Relaxed surfaces of IrGe2 (Fm-3m)

Miller indices refer to the conventional cell with roughly a = 5.9 Å. A slab's termination, or an adsorbate's site, needn't be the most stable one. Unless it was free, the lattice is the bulk crystal's, which may come from another functional.

A (111) slab (6 Ge and 3 Ir atoms), relaxed in RPBE:
9
Lattice="4.2519 0 0 -2.1259 3.6822 0 0 0 22.9991" pbc="T T F"
Ge 2.126 1.227 7.225
Ir 0 0 8.013
Ge 0 2.455 8.892
Ge 0 0 10.589
Ir 0 2.455 11.5
Ge 2.126 1.227 12.411
Ge 0 2.455 14.107
Ir 2.126 1.227 14.986
Ge 0 0 15.774

A (111) slab with CO added as an adsorbate (1 C, 18 Ge, 9 Ir and 1 O atoms), relaxed in RPBE with the first 18 atoms held:
29
Lattice="0 7.3645 0 -6.3778 3.6822 0 0 0 22.9991" pbc="T T F"
Ge -2.126 1.227 5.975
Ge -4.252 4.91 5.975
Ge 0 4.91 5.975
Ir 0 0 6.763
Ir -2.126 3.682 6.763
Ir -4.252 7.364 6.763
Ge -4.252 2.455 7.642
Ge 0 2.455 7.642
Ge -2.126 6.137 7.642
Ge 0 0 9.339
Ge -2.126 3.682 9.339
Ge -4.252 7.364 9.339
Ir -4.252 2.455 10.25
Ir 0 2.455 10.25
Ir -2.126 6.137 10.25
Ge -2.126 1.227 11.161
Ge -4.252 4.91 11.161
Ge 0 4.91 11.161
Ge -4.251 2.537 12.84
Ge -6.306 6.095 12.84
Ge -2.197 6.095 12.84
Ir -2.125 1.227 13.735
Ir 0.001 4.909 13.735
Ir -4.251 4.909 14.135
Ge -1.995 3.606 14.497
Ge -0.13 7.289 14.498
Ge -4.251 7.515 14.498
C -4.25 4.91 16.006
O -4.25 4.91 17.172

A (111) slab (18 Ge and 9 Ir atoms), relaxed in RPBE with the first 18 atoms held:
27
Lattice="0 7.3645 0 -6.3778 3.6822 0 0 0 22.9991" pbc="T T F"
Ge -2.126 1.227 5.975
Ge -4.252 4.91 5.975
Ge 0 4.91 5.975
Ir 0 0 6.763
Ir -2.126 3.682 6.763
Ir -4.252 7.364 6.763
Ge -4.252 2.455 7.642
Ge 0 2.455 7.642
Ge -2.126 6.137 7.642
Ge 0 0 9.339
Ge -2.126 3.682 9.339
Ge -4.252 7.364 9.339
Ir -4.252 2.455 10.25
Ir 0 2.455 10.25
Ir -2.126 6.137 10.25
Ge -2.126 1.227 11.161
Ge -4.252 4.91 11.161
Ge 0 4.91 11.161
Ge -4.251 2.455 12.861
Ge -6.376 6.136 12.861
Ge -2.126 6.136 12.861
Ir -2.125 1.227 13.74
Ir -4.251 4.909 13.746
Ir 0.001 4.909 13.74
Ge -6.377 3.682 14.531
Ge -2.126 3.682 14.531
Ge -4.251 7.364 14.532
